Relaxed structures from a DFT study of these cases:
- an O vacancy with added 2 H near the interface of amorphous HfO2 on amorphous SiO2
- an O vacancy near the interface of amorphous HfO2 on amorphous SiO2

They can include metastable forms and reference structures, such as a clean host or a free molecule. Learned potentials proposed many of the starting structures, and made any amorphous part.

A periodic cell (H2Hf40O149Si35, charge -2), relaxed in r2SCAN:
226
Lattice="11 0 0 0 11 0 0 0 24.3671" pbc="T T T"
O 7.021 3.666 0.052
Si 7.995 2.357 0.171
Hf 8.026 7.348 0.203
Hf 3.308 10.758 0.231
O 1.195 3.268 0.567
O 0.773 8.719 0.579
O 7.028 1.227 0.878
Hf 4.303 7.589 0.937
O 9.3 2.787 1.073
Hf 10.561 4.617 1.163
O 1.618 0.255 1.271
O 6.22 8.01 1.253
O 8.69 5.751 1.433
Hf 10.806 10.377 1.423
O 9.01 8.669 1.48
Hf 7.269 10.08 1.527
O 3.962 0.893 1.864
O 3.476 9.298 1.859
O 9.001 0.138 2
Hf 2.199 2.1 2.088
O 0.589 5.879 2.314
O 4.112 3.359 2.513
O 3.388 6.707 2.488
Hf 5.62 1.95 2.712
O 0.151 1.396 2.898
O 7.358 2.969 2.95
O 5.825 10.809 2.93
O 0.179 9.115 3.043
Hf 9.232 1.881 3.136
O 9.784 4.115 3.226
Hf 7.849 4.944 3.183
Hf 1.578 7.601 3.291
O 1.497 3.475 3.414
O 7.544 9.173 3.364
Hf 3.701 10.457 3.51
O 5.917 5.452 3.574
Hf 9.319 8.271 3.564
Hf 3.952 5.06 3.686
O 2.525 1.014 3.919
O 8.254 6.635 4.234
O 8.188 0.587 4.392
Hf 0.331 4.984 4.38
O 10.897 7.084 4.512
O 2.734 8.781 4.452
O 5.349 1.711 4.639
O 2.158 5.975 4.612
Hf 6.642 10.121 4.893
Hf 1.119 1.996 5.019
O 9.998 2.355 5.173
O 4.656 10.207 5.223
O 3.859 3.875 5.32
O 7.603 4.404 5.408
O 6.099 8.184 5.404
O 9.272 9.031 5.44
O 0.277 0.172 5.643
O 4.457 6.288 5.572
Hf 6.528 6.234 5.671
O 1.263 3.889 5.834
Hf 9.207 0.3 6.117
O 10.121 5.278 6.062
Hf 4.095 8.38 6.156
Hf 4.458 2.213 6.383
Hf 9.889 7.256 6.509
O 2.418 1.636 6.612
Hf 9.018 3.602 6.583
Hf 2.762 5.175 6.624
O 7.304 10.618 6.731
O 7.953 6.824 7.015
O 0.631 8.119 7.09
O 8.38 1.803 7.163
Hf 0.912 10.133 7.194
O 2.852 9.791 7.287
O 4.903 0.573 7.538
O 3.152 7.039 7.499
O 5.947 2.891 7.604
O 9.874 10.306 7.762
O 3.438 3.667 7.922
O 5.088 8.753 7.874
O 0.002 3.05 8.01
O 1.274 5.488 8.01
O 5.798 5.747 8.081
Hf 6.78 0.956 8.283
Hf 1.827 2.258 8.526
O 8.79 4.263 8.486
O 0.947 0.455 8.701
O 9.936 6.667 8.654
Hf 1.581 7.426 8.873
Hf 7.821 6.077 8.959
Hf 4.039 10.34 8.959
Hf 10.793 4.657 9.204
Hf 5.129 4.014 9.253
Hf 4.844 7.347 9.291
O 3.352 1.278 9.5
O 3.137 8.515 9.631
O 0.396 8.925 9.643
O 6.07 10.435 9.609
O 8.438 1.11 9.652
O 6.847 7.612 9.735
Hf 10.167 10.674 9.756
O 3.75 5.766 9.92
O 5.962 2.179 10.055
O 6.867 4.6 10.17
O 1.403 3.499 10.255
O 0.98 6.16 10.47
O 8.975 9.215 10.49
Hf 7.994 2.892 10.567
H 8.852 6.057 10.632
O 9.873 3.597 10.843
O 4.001 3.628 11.03
Hf 10.186 7.473 10.961
Hf 7.061 9.279 11.018
O 10.851 0.829 11.168
O 5.064 8.287 11.28
O 3.883 10.572 11.281
Hf 4.228 1.651 11.379
Hf 2.559 5.029 11.429
Hf 0.289 2.558 11.869
O 7.34 10.871 12.144
H 9.996 6.049 12.242
Si 4.169 9.28 12.208
O 2.39 1.859 12.32
O 7.865 2.421 12.441
O 0.291 8.1 12.48
O 5.443 1.549 12.92
Si 7.011 1.165 13.031
O 1.078 4.3 12.957
O 3.445 5.94 12.965
Si 8.556 7.147 13.007
O 7.229 8.246 12.961
O 2.914 8.673 13.03
O 5.188 9.709 13.435
Si 1.878 1.433 13.826
O 0.343 1.879 13.773
O 7.816 5.875 13.818
Si 0.022 7.686 14.016
Si 6.176 8.642 14.146
O 2.071 10.878 14.052
O 9.696 4.17 14.279
Si 4.289 6.058 14.322
O 9.431 7.828 14.273
Si 0.275 4.633 14.369
O 5.379 7.273 14.427
Si 2.302 9.342 14.382
O 4.997 4.607 14.536
O 0.481 6.218 14.532
O 7.456 0.89 14.57
O 2.815 2.219 14.87
O 0.937 8.69 14.907
Si 8.401 4.892 14.96
O 7.027 9.363 15.33
O 7.223 3.929 15.599
O 3.372 9.262 15.603
O 3.454 6.315 15.717
Si 7.659 10.828 15.743
O 0.743 3.975 15.791
Si 5.617 3.956 15.883
O 4.982 2.496 16.244
Si 3.429 2.04 16.345
O 9.006 5.663 16.27
O 9.206 10.888 16.272
O 0.308 1.481 16.797
O 3.147 0.546 16.872
O 6.82 0.282 17.05
Si 3.353 9.966 17.047
Si 0.914 2.996 17.057
O 5.097 4.869 17.149
Si 4.228 6.253 17.144
O 2.515 2.946 17.341
Si 10.034 0.677 17.426
O 5.367 7.379 17.398
O 4.747 9.839 17.783
Si 8.921 5.777 17.866
O 2.334 9.155 18.014
O 9.163 1.812 18.22
Si 6.16 10.398 18.204
O 3.14 6.557 18.313
O 7.65 6.596 18.321
O 0.18 3.492 18.429
O 10.215 6.539 18.464
O 8.719 4.342 18.575
Si 6.437 7.555 18.597
O 7.011 9.071 18.582
O 10.452 10.628 18.599
Si 9.691 3.142 18.991
Si 2.59 7.918 19.041
O 5.975 0.308 19.507
O 1.213 7.561 19.741
Si 10.66 7.22 19.855
O 5.84 7.138 20.048
Si 9.919 10.222 20.081
O 3.601 8.41 20.226
O 9.877 8.61 20.173
O 8.443 10.803 20.369
O 9.648 2.967 20.618
Si 7.042 0.533 20.679
O 7.21 2.122 20.805
O 10.435 6.185 21.09
Si 4.689 7.575 21.098
O 10.893 10.882 21.199
Si 8.363 2.908 21.615
O 3.91 6.293 21.71
O 7.788 4.366 21.998
O 6.402 10.956 22.03
O 5.407 8.508 22.233
O 0.953 1.865 22.61
O 0.984 7.523 22.624
Si 0.4 0.321 22.667
O 5.184 4.238 22.658
Si 10.623 6.58 22.662
O 2.575 4.107 22.766
Si 3.852 5.146 22.877
O 8.582 2.094 23.018
Si 6.148 9.727 23.018
O 1.709 10.277 22.97
Si 6.669 4.642 23.157
O 9.373 7.436 23.158
Si 1.952 2.798 23.515
O 6.737 6.166 23.597
Si 1.566 8.674 23.568
O 10.761 5.33 23.693
O 7.497 9.326 23.82
O 10.418 0.013 23.882
O 3.163 8.591 23.856
O 3.089 1.783 24.068
O 3.896 5.909 24.29
O 5.244 10.278 24.252

A periodic cell (H2Hf40O149Si35, charge -2), relaxed in r2SCAN:
226
Lattice="11 0 0 0 11 0 0 0 24.3671" pbc="T T T"
O 7.022 3.667 0.052
Si 7.995 2.357 0.171
Hf 8.027 7.348 0.203
Hf 3.309 10.758 0.23
O 1.195 3.268 0.566
O 0.774 8.72 0.58
O 7.028 1.228 0.878
Hf 4.303 7.589 0.937
O 9.301 2.787 1.073
Hf 10.561 4.617 1.163
O 1.619 0.256 1.271
O 6.22 8.011 1.252
O 8.69 5.752 1.433
Hf 10.806 10.379 1.424
O 9.01 8.669 1.481
Hf 7.269 10.08 1.527
O 3.963 0.894 1.864
O 3.477 9.299 1.858
O 9.001 0.139 2
Hf 2.199 2.101 2.088
O 0.589 5.879 2.314
O 4.112 3.36 2.513
O 3.388 6.707 2.488
Hf 5.62 1.951 2.711
O 0.15 1.395 2.897
O 7.358 2.97 2.95
O 5.825 10.81 2.93
O 0.179 9.115 3.043
Hf 9.232 1.881 3.136
O 9.783 4.116 3.226
Hf 7.849 4.945 3.182
Hf 1.578 7.601 3.291
O 1.496 3.475 3.414
O 7.544 9.173 3.364
Hf 3.702 10.457 3.509
O 5.917 5.453 3.574
Hf 9.319 8.272 3.563
Hf 3.952 5.061 3.686
O 2.525 1.015 3.918
O 8.254 6.635 4.235
O 8.187 0.588 4.392
Hf 0.331 4.985 4.38
O 10.897 7.085 4.511
O 2.734 8.782 4.451
O 5.348 1.712 4.639
O 2.158 5.975 4.612
Hf 6.642 10.121 4.893
Hf 1.12 1.996 5.019
O 9.998 2.355 5.173
O 4.656 10.207 5.223
O 3.859 3.875 5.32
O 7.602 4.404 5.408
O 6.099 8.184 5.404
O 9.272 9.031 5.44
O 0.277 0.172 5.643
O 4.457 6.288 5.571
Hf 6.528 6.234 5.671
O 1.264 3.889 5.834
Hf 9.207 0.3 6.117
O 10.121 5.278 6.062
Hf 4.095 8.38 6.155
Hf 4.459 2.213 6.383
Hf 9.889 7.256 6.509
O 2.419 1.637 6.612
Hf 9.018 3.602 6.583
Hf 2.762 5.175 6.623
O 7.305 10.618 6.731
O 7.953 6.825 7.015
O 0.631 8.119 7.089
O 8.38 1.803 7.162
Hf 0.912 10.133 7.194
O 2.853 9.792 7.287
O 4.904 0.573 7.538
O 3.153 7.039 7.5
O 5.947 2.891 7.604
O 9.875 10.306 7.762
O 3.438 3.668 7.922
O 5.088 8.753 7.874
O 0.003 3.05 8.011
O 1.275 5.488 8.01
O 5.798 5.747 8.08
Hf 6.78 0.956 8.283
Hf 1.827 2.258 8.526
O 8.79 4.263 8.487
O 0.948 0.454 8.701
O 9.936 6.668 8.654
Hf 1.581 7.426 8.872
Hf 7.821 6.077 8.959
Hf 4.039 10.34 8.958
Hf 10.794 4.657 9.204
Hf 5.13 4.013 9.252
Hf 4.844 7.347 9.29
O 3.353 1.279 9.5
O 3.138 8.516 9.631
O 0.396 8.925 9.642
O 6.07 10.436 9.609
O 8.439 1.111 9.652
O 6.847 7.612 9.734
Hf 10.167 10.675 9.756
O 3.75 5.767 9.921
O 5.963 2.179 10.055
O 6.867 4.601 10.169
O 1.404 3.499 10.256
O 0.98 6.16 10.47
O 8.976 9.215 10.489
Hf 7.994 2.893 10.566
H 8.853 6.057 10.632
O 9.874 3.596 10.843
O 4.002 3.628 11.029
Hf 10.187 7.474 10.96
Hf 7.063 9.278 11.017
O 10.853 0.828 11.168
O 5.065 8.287 11.279
O 3.883 10.572 11.281
Hf 4.229 1.651 11.379
Hf 2.56 5.029 11.428
Hf 0.29 2.558 11.869
O 7.341 10.871 12.142
H 9.997 6.049 12.241
Si 4.169 9.28 12.207
O 2.39 1.859 12.32
O 7.866 2.421 12.44
O 0.292 8.1 12.479
O 5.445 1.549 12.92
Si 7.012 1.165 13.03
O 1.078 4.299 12.958
O 3.443 5.939 12.966
Si 8.557 7.147 13.006
O 7.23 8.246 12.959
O 2.915 8.672 13.031
O 5.188 9.71 13.434
Si 1.878 1.433 13.826
O 0.343 1.878 13.773
O 7.816 5.875 13.816
Si 0.023 7.686 14.015
Si 6.176 8.641 14.144
O 2.074 10.878 14.052
O 9.696 4.172 14.283
Si 4.289 6.058 14.322
O 9.431 7.828 14.272
Si 0.275 4.633 14.37
O 5.379 7.272 14.425
Si 2.304 9.342 14.382
O 4.997 4.607 14.535
O 0.482 6.218 14.532
O 7.459 0.889 14.568
O 2.815 2.218 14.87
O 0.938 8.691 14.906
Si 8.4 4.894 14.961
O 7.027 9.362 15.328
O 7.223 3.928 15.598
O 3.372 9.26 15.604
O 3.457 6.315 15.718
Si 7.657 10.827 15.742
O 0.744 3.974 15.792
Si 5.618 3.955 15.882
O 4.983 2.495 16.243
Si 3.43 2.038 16.345
O 8.998 5.67 16.271
O 9.203 10.885 16.275
O 0.307 1.479 16.796
O 3.151 0.544 16.872
O 6.812 0.282 17.044
Si 3.353 9.964 17.049
Si 0.914 2.994 17.057
O 5.098 4.867 17.149
Si 4.233 6.253 17.144
O 2.515 2.943 17.341
Si 10.034 0.675 17.427
O 5.377 7.376 17.392
O 4.745 9.833 17.79
Si 8.921 5.777 17.867
O 2.332 9.155 18.015
O 9.163 1.809 18.222
Si 6.16 10.397 18.202
O 3.149 6.562 18.315
O 7.654 6.594 18.338
O 0.181 3.489 18.43
O 10.217 6.534 18.463
O 8.719 4.337 18.569
Si 6.44 7.557 18.597
O 7.016 9.072 18.576
O 10.455 10.626 18.6
Si 9.692 3.14 18.991
Si 2.591 7.919 19.043
O 5.978 0.307 19.505
O 1.216 7.553 19.74
Si 10.662 7.216 19.854
O 5.836 7.146 20.046
Si 9.921 10.22 20.081
O 3.597 8.414 20.231
O 9.881 8.607 20.171
O 8.444 10.8 20.369
O 9.648 2.969 20.618
Si 7.044 0.531 20.678
O 7.213 2.12 20.803
O 10.435 6.183 21.091
Si 4.686 7.579 21.1
O 10.893 10.88 21.2
Si 8.363 2.908 21.615
O 3.91 6.294 21.71
O 7.787 4.365 21.997
O 6.402 10.954 22.028
O 5.406 8.508 22.236
O 0.953 1.866 22.61
O 0.984 7.524 22.625
Si 0.4 0.321 22.668
O 5.184 4.238 22.658
Si 10.623 6.58 22.662
O 2.574 4.107 22.766
Si 3.852 5.147 22.876
O 8.582 2.094 23.018
Si 6.148 9.728 23.018
O 1.709 10.278 22.97
Si 6.669 4.642 23.156
O 9.373 7.436 23.157
Si 1.952 2.798 23.514
O 6.738 6.166 23.597
Si 1.566 8.675 23.569
O 10.761 5.33 23.693
O 7.497 9.327 23.82
O 10.419 0.014 23.883
O 3.163 8.592 23.857
O 3.089 1.784 24.067
O 3.896 5.909 24.289
O 5.245 10.28 24.253

A periodic cell (H2Hf40O149Si35, charge +4), relaxed in r2SCAN:
226
Lattice="11 0 0 0 11 0 0 0 24.3671" pbc="T T T"
Hf 8.041 7.361 0.045
O 7.044 3.671 0.104
Si 8.01 2.355 0.156
Hf 3.252 10.74 0.205
O 0.787 8.642 0.431
O 1.197 3.273 0.554
O 7.058 1.224 0.932
Hf 4.363 7.603 0.858
O 9.342 2.8 1.028
Hf 10.631 4.661 1.072
O 6.282 8.026 1.242
Hf 10.795 10.267 1.156
O 1.557 0.264 1.288
O 8.748 5.801 1.342
O 9.052 8.715 1.355
Hf 7.287 10.066 1.449
O 3.961 0.846 1.843
O 3.309 9.204 1.911
O 9.136 0.16 1.971
Hf 2.255 2.129 2.024
O 0.667 5.939 2.259
O 4.247 3.325 2.401
O 3.49 6.678 2.446
Hf 5.716 1.92 2.57
O 7.426 3.009 2.915
O 0.271 9.15 2.901
O 5.822 10.772 2.869
O 0.307 1.73 3.016
Hf 9.322 1.926 3.034
Hf 7.903 4.972 3.006
Hf 1.739 7.701 3.129
O 9.847 4.191 3.184
O 7.646 9.264 3.327
O 1.85 3.677 3.397
Hf 9.419 8.368 3.36
Hf 3.91 4.97 3.546
O 5.949 5.509 3.497
Hf 3.699 10.469 3.475
O 2.631 1.091 3.948
O 8.367 6.712 4.146
Hf 0.443 5.08 4.249
O 8.251 0.675 4.357
O 10.998 7.177 4.414
O 2.742 8.795 4.514
O 5.525 1.669 4.566
O 2.263 6.034 4.596
Hf 6.675 10.26 4.79
Hf 1.175 2.083 4.957
O 10.024 2.402 5.187
O 4.667 10.267 5.208
O 3.979 3.942 5.345
O 7.57 4.488 5.343
O 9.431 9.145 5.319
Hf 6.564 6.363 5.35
O 6.166 8.319 5.353
O 0.347 0.265 5.67
O 4.567 6.363 5.673
O 1.306 3.952 5.843
O 10.187 5.326 5.915
Hf 9.261 0.459 6.064
Hf 9.836 7.327 6.127
Hf 4.158 8.429 6.107
Hf 4.545 2.177 6.19
Hf 9.003 3.728 6.405
O 2.532 1.706 6.6
Hf 2.805 5.214 6.551
O 7.379 10.715 6.674
O 8 6.799 6.965
Hf 0.864 10.051 7.104
O 8.44 1.936 7.204
O 2.818 9.773 7.275
O 3.055 7.103 7.434
O 0.265 8.02 7.429
O 4.964 0.596 7.502
O 5.965 2.886 7.537
O 9.902 10.402 7.79
O 5.093 8.735 7.932
O 3.431 3.797 8.004
O 0.079 2.903 8.15
Hf 6.855 0.992 8.189
O 1.21 5.549 8.186
O 8.98 4.539 8.304
O 5.663 5.788 8.365
Hf 1.969 2.263 8.453
O 1.095 0.34 8.666
H 10.048 7.385 8.726
Hf 7.637 6.029 8.819
Hf 4.016 10.435 8.87
Hf 1.797 7.37 8.972
Hf 5.189 3.881 9.171
Hf 10.85 4.496 9.206
Hf 4.865 7.44 9.404
O 3.44 1.386 9.517
O 9.655 6.836 9.454
O 6.13 10.453 9.56
O 8.511 1.053 9.683
O 3.194 8.679 9.674
Hf 10.295 10.9 9.705
O 7.03 7.627 9.886
O 0.422 8.939 9.945
O 3.377 6.155 10.008
O 6.042 2.158 10.056
O 7.031 4.519 10.087
O 1.409 3.624 10.379
Hf 8.004 2.796 10.661
O 0.948 6.386 10.837
O 9.795 3.788 10.908
O 4.106 3.781 10.961
Hf 6.929 9.407 10.973
O 10.925 1.062 11.098
Hf 10.519 7.686 11.086
O 9.156 9.466 11.087
O 5.148 8.37 11.328
O 3.99 10.676 11.267
Hf 4.199 1.763 11.435
Hf 2.626 5.08 11.549
H 9.038 10.038 11.881
Hf 0.268 2.764 11.974
Si 4.147 9.363 12.182
O 7.348 10.841 12.269
O 2.406 2.049 12.362
O 7.908 2.379 12.527
O 2.808 8.706 12.799
O 5.448 1.589 12.913
O 9.853 7.215 13.004
Si 6.989 1.174 13.139
O 1.057 4.445 13.096
O 3.545 5.913 13.073
O 7.354 8.199 13.165
O 5.125 9.705 13.461
Si 1.888 1.496 13.847
O 0.347 1.932 13.789
O 2.053 10.911 13.846
Si 8.415 7.247 13.935
Si 6.105 8.691 14.243
Si 2.176 9.366 14.162
O 9.72 4.127 14.301
O 7.814 5.816 14.252
O 0.672 8.755 14.252
Si 4.357 5.995 14.468
O 5.374 7.297 14.508
Si 10.736 7.519 14.537
Si 0.297 4.559 14.574
O 5.129 4.577 14.646
O 7.354 0.935 14.674
O 2.826 2.199 14.916
O 0.453 6.173 14.891
Si 8.454 4.632 15.222
O 9.287 7.853 15.188
O 7 9.43 15.354
O 3.051 9.116 15.467
O 7.244 3.708 15.763
O 3.467 6.192 15.812
Si 7.679 10.876 15.832
O 0.785 3.865 15.92
Si 5.622 3.822 16.013
O 9.265 10.946 16.164
O 4.979 2.351 16.277
Si 3.42 1.925 16.403
O 9.21 5.284 16.473
O 3.047 0.405 16.769
O 0.35 1.412 16.876
Si 3.343 9.837 16.912
O 6.984 0.259 17.218
Si 0.955 2.897 17.219
O 5.069 4.715 17.263
Si 4.161 6.075 17.291
O 4.883 9.804 17.287
Si 10.01 0.668 17.435
O 2.561 2.824 17.44
O 5.227 7.258 17.559
Si 8.956 5.692 18.018
O 2.482 9.003 17.97
O 7.595 6.494 18.097
O 9.167 1.849 18.186
Si 6.124 10.287 18.165
O 3.018 6.354 18.403
O 10.196 6.608 18.463
O 0.213 3.428 18.556
Si 6.428 7.42 18.632
O 6.932 8.952 18.583
O 10.291 10.539 18.556
O 8.772 4.36 18.89
Si 9.714 3.078 19.106
Si 2.626 7.808 19.066
O 5.801 0.127 19.494
O 1.203 7.673 19.747
Si 10.668 7.258 19.86
O 5.98 6.994 20.131
Si 9.809 10.191 20.069
O 3.724 8.295 20.168
O 9.819 8.587 20.235
O 8.319 10.735 20.381
Si 6.894 0.456 20.64
O 9.631 2.752 20.699
O 7.112 2.044 20.75
O 10.469 6.148 21.034
Si 4.771 7.474 21.102
O 10.864 10.906 21.082
Si 8.279 2.774 21.596
O 3.941 6.227 21.703
O 7.775 4.255 22
O 6.241 10.948 22.025
O 5.418 8.425 22.275
Si 0.41 0.33 22.526
O 1.076 7.471 22.507
O 0.98 1.863 22.557
Si 10.696 6.561 22.581
O 5.183 4.168 22.719
O 2.579 4.102 22.779
Si 3.872 5.11 22.881
O 1.713 10.275 22.891
O 8.469 1.972 23.018
Si 6.091 9.708 23.005
Si 6.677 4.586 23.149
O 9.467 7.439 23.11
Si 1.614 8.647 23.43
Si 1.944 2.793 23.482
O 6.771 6.13 23.547
O 10.834 5.326 23.63
O 10.403 0.009 23.723
O 3.19 8.623 23.82
O 7.492 9.352 23.765
O 3.051 1.778 24.122
O 3.936 5.921 24.281
O 5.221 10.204 24.315

A periodic cell (H2Hf40O149Si35, charge +4), relaxed in r2SCAN:
226
Lattice="11 0 0 0 11 0 0 0 24.3671" pbc="T T T"
O 7.026 3.683 0.099
Hf 8.04 7.368 0.052
Si 8.001 2.37 0.162
Hf 3.242 10.735 0.227
O 0.785 8.627 0.443
O 1.185 3.295 0.562
O 7.051 1.232 0.928
Hf 4.35 7.598 0.892
O 9.328 2.831 1.04
Hf 10.62 4.686 1.103
Hf 10.782 10.236 1.178
O 1.544 0.246 1.314
O 8.737 5.785 1.318
O 6.27 8.018 1.259
O 9.049 8.703 1.385
Hf 7.296 10.072 1.462
O 3.956 0.837 1.85
O 3.306 9.203 1.945
O 9.134 0.176 1.962
Hf 2.243 2.13 2.017
O 0.614 5.988 2.328
O 4.216 3.306 2.373
O 3.447 6.67 2.465
Hf 5.705 1.92 2.579
O 7.417 2.987 2.921
O 0.245 9.121 2.939
O 5.833 10.792 2.886
O 0.312 1.775 3.003
Hf 9.321 1.936 3.033
Hf 7.849 4.963 2.969
O 9.815 4.219 3.213
Hf 1.729 7.705 3.186
O 7.651 9.267 3.333
O 1.856 3.722 3.392
Hf 9.395 8.314 3.417
Hf 3.834 4.925 3.525
O 5.883 5.47 3.5
Hf 3.702 10.489 3.49
O 2.624 1.107 3.945
O 8.281 6.676 4.067
Hf 0.385 5.117 4.311
O 8.26 0.665 4.351
O 10.95 7.184 4.531
O 5.492 1.72 4.581
O 2.236 6.07 4.638
O 2.752 8.818 4.556
Hf 6.695 10.254 4.8
Hf 1.181 2.118 4.948
O 10.032 2.41 5.162
O 4.692 10.295 5.213
O 7.54 4.476 5.332
Hf 6.548 6.353 5.33
O 6.152 8.322 5.339
O 3.957 3.982 5.356
O 9.355 9.085 5.373
O 0.367 0.276 5.618
O 1.294 3.983 5.838
O 4.569 6.399 5.791
Hf 9.29 0.421 6.041
O 10.137 5.359 6.014
Hf 4.178 8.481 6.117
Hf 4.56 2.238 6.229
Hf 9.897 7.38 6.326
Hf 8.98 3.704 6.376
O 2.534 1.74 6.609
Hf 2.789 5.265 6.577
O 7.395 10.695 6.683
O 7.931 6.785 6.981
O 8.467 1.895 7.149
Hf 0.984 10.158 7.093
O 2.933 9.881 7.244
O 0.509 8.154 7.307
O 5.014 0.653 7.535
O 6.012 2.936 7.569
O 3.12 7.129 7.603
O 9.953 10.385 7.745
O 3.464 3.838 8.012
O 5.136 8.793 7.969
O 0.078 2.975 8.106
O 1.209 5.578 8.114
Hf 6.925 0.993 8.187
O 8.839 4.346 8.329
Hf 1.945 2.325 8.463
O 5.696 5.843 8.548
O 1.082 0.398 8.696
Hf 7.781 5.956 8.815
Hf 4.086 10.459 8.869
Hf 1.559 7.403 9.037
O 9.736 6.593 9.114
Hf 5.213 3.881 9.208
Hf 10.807 4.583 9.191
Hf 4.528 7.363 9.189
O 3.432 1.407 9.51
O 6.328 10.433 9.565
O 8.545 1.13 9.661
O 2.998 8.774 9.654
Hf 10.27 10.893 9.67
O 0.184 8.873 9.915
O 6.025 2.163 10.103
O 3.127 6.213 10.085
O 7.025 4.546 10.175
O 1.373 3.622 10.338
O 7.75 7.387 10.552
Hf 7.989 2.831 10.702
O 0.674 6.325 10.77
Hf 10.081 7.56 10.832
O 9.791 3.773 10.905
O 4.058 3.806 10.964
O 5.185 8.237 11.023
O 10.889 0.989 11.135
O 9.087 9.571 11.125
O 4.132 10.634 11.141
H 7.246 6.895 11.22
Hf 6.918 9.565 11.18
Hf 4.188 1.782 11.41
Hf 2.515 5.061 11.571
Hf 0.253 2.713 11.93
Si 4.18 9.22 11.919
H 9.214 10.145 11.905
O 7.406 0.062 12.287
O 2.382 2.031 12.31
O 7.792 2.575 12.604
O 2.914 8.667 12.718
O 9.899 7.2 12.936
O 5.367 1.602 12.961
O 1.026 4.388 13.076
O 3.482 5.896 13.077
O 5.354 9.573 13.065
Si 6.935 1.329 13.203
O 7.436 8.186 13.177
Si 1.885 1.464 13.8
O 0.342 1.883 13.758
O 2.123 10.886 13.751
Si 8.515 7.238 13.929
Si 2.295 9.348 14.079
O 0.82 8.708 14.246
Si 6.137 8.657 14.167
O 9.703 4.101 14.309
O 7.842 5.843 14.264
Si 4.328 5.993 14.445
O 5.351 7.302 14.422
Si 10.834 7.501 14.434
Si 0.281 4.521 14.559
O 5.122 4.59 14.63
O 7.312 1.022 14.723
O 0.479 6.131 14.839
O 2.81 2.184 14.871
O 9.407 7.873 15.137
Si 8.454 4.636 15.23
O 6.909 9.496 15.293
O 3.241 9.147 15.355
O 7.23 3.728 15.763
O 3.472 6.217 15.803
Si 7.625 10.912 15.836
O 0.773 3.83 15.905
Si 5.606 3.826 15.996
O 4.964 2.351 16.235
O 9.211 10.937 16.171
Si 3.409 1.905 16.355
O 9.214 5.289 16.477
O 3.052 0.375 16.696
O 0.324 1.378 16.865
Si 3.372 9.814 16.859
O 6.939 0.262 17.232
Si 0.942 2.86 17.201
O 5.049 4.704 17.251
Si 4.165 6.077 17.28
Si 9.983 0.647 17.439
O 2.549 2.779 17.411
O 4.861 9.795 17.382
O 5.246 7.248 17.536
O 2.46 8.938 17.843
Si 8.96 5.685 18.026
O 7.596 6.48 18.115
O 9.153 1.833 18.196
Si 6.124 10.283 18.212
O 3.024 6.342 18.393
O 0.213 3.398 18.544
O 10.196 6.599 18.478
Si 6.43 7.415 18.632
O 6.949 8.945 18.585
O 10.274 10.525 18.564
O 8.777 4.346 18.886
Si 2.616 7.808 19.016
Si 9.716 3.063 19.107
O 5.817 0.116 19.544
O 1.203 7.691 19.719
Si 10.675 7.257 19.869
O 5.954 6.997 20.124
O 3.713 8.313 20.114
Si 9.814 10.186 20.089
O 9.824 8.582 20.254
O 8.328 10.732 20.416
Si 6.912 0.467 20.68
O 9.645 2.757 20.704
O 7.131 2.056 20.759
O 10.491 6.148 21.046
Si 4.744 7.503 21.083
O 10.876 10.902 21.095
Si 8.296 2.789 21.606
O 3.913 6.269 21.714
O 7.786 4.271 22.004
O 6.263 10.988 22.075
O 5.398 8.474 22.235
Si 0.411 0.327 22.545
O 1.078 7.489 22.504
O 0.973 1.865 22.574
Si 10.703 6.572 22.594
O 5.183 4.201 22.69
O 2.582 4.109 22.787
Si 3.866 5.132 22.878
O 1.72 10.278 22.911
O 8.484 1.992 23.029
Si 6.081 9.721 23.018
Si 6.675 4.605 23.141
O 9.466 7.445 23.113
Si 1.616 8.648 23.446
Si 1.933 2.806 23.494
O 6.768 6.149 23.539
O 10.852 5.354 23.662
O 10.407 10.991 23.74
O 3.19 8.618 23.847
O 7.479 9.348 23.779
O 3.027 1.784 24.153
O 3.939 5.923 24.291
O 5.21 10.202 24.33
